Relaxed structures: P4/mmm MnPd(101) on Cmc21 Si2N2O(100)

2 cells of MnPd(101) on 2 of Si2N2O(100), with [1-1-1] along [010]; the film is strained by +4.3% and −2.1% in the plane and −1.2% along its normal. The learned potential PET-MAD placed the film on the substrate, for up to three pairs of terminations. DFT then relaxed up to 6 Å on each side of the interface, with the rest of the substrate held and the rest of the film rigid, and the same atoms of each slab alone.

The strained slab of P4/mmm MnPd(101) alone (24 Mn and 24 Pd atoms), relaxed in r2SCAN+rVV10:
48
Lattice="0 5.4893 0 -9.6977 0 0 0 0 25.6" pbc="T T F"
Mn -8.912 0.832 7.22
Mn -1.646 2.207 7.22
Mn -4.064 3.577 7.22
Mn -6.495 4.952 7.22
Pd -4.051 0.858 7.303
Pd -6.474 2.231 7.304
Pd -8.899 3.603 7.303
Pd -1.625 4.976 7.304
Mn -2.575 0.644 9.449
Mn -4.998 2.016 9.449
Mn -7.424 3.388 9.449
Mn -0.149 4.761 9.449
Pd -7.426 0.638 9.468
Pd -0.153 2.01 9.466
Pd -2.577 3.383 9.468
Pd -5.002 4.755 9.466
Mn -5.902 0.497 11.676
Pd -1.056 0.495 11.685
Mn -8.327 1.87 11.676
Pd -3.48 1.867 11.685
Pd -5.905 3.239 11.685
Mn -1.053 3.242 11.676
Pd -8.329 4.612 11.685
Mn -3.479 4.615 11.676
Mn -9.235 0.348 13.902
Pd -4.386 0.348 13.902
Pd -6.81 1.721 13.902
Mn -1.962 1.721 13.902
Pd -9.235 3.093 13.902
Mn -4.386 3.093 13.902
Mn -6.81 4.465 13.902
Pd -1.962 4.465 13.902
Pd -7.741 0.14 16.105
Mn -2.892 0.14 16.105
Mn -5.317 1.512 16.105
Pd -0.468 1.512 16.105
Mn -7.741 2.885 16.105
Pd -2.892 2.885 16.105
Pd -5.317 4.257 16.105
Mn -0.468 4.257 16.105
Mn -8.672 1.304 18.308
Pd -3.823 1.304 18.308
Pd -6.248 2.676 18.308
Mn -1.399 2.676 18.308
Pd -8.672 4.049 18.308
Mn -3.823 4.049 18.308
Mn -6.248 5.421 18.308
Pd -1.399 5.421 18.308
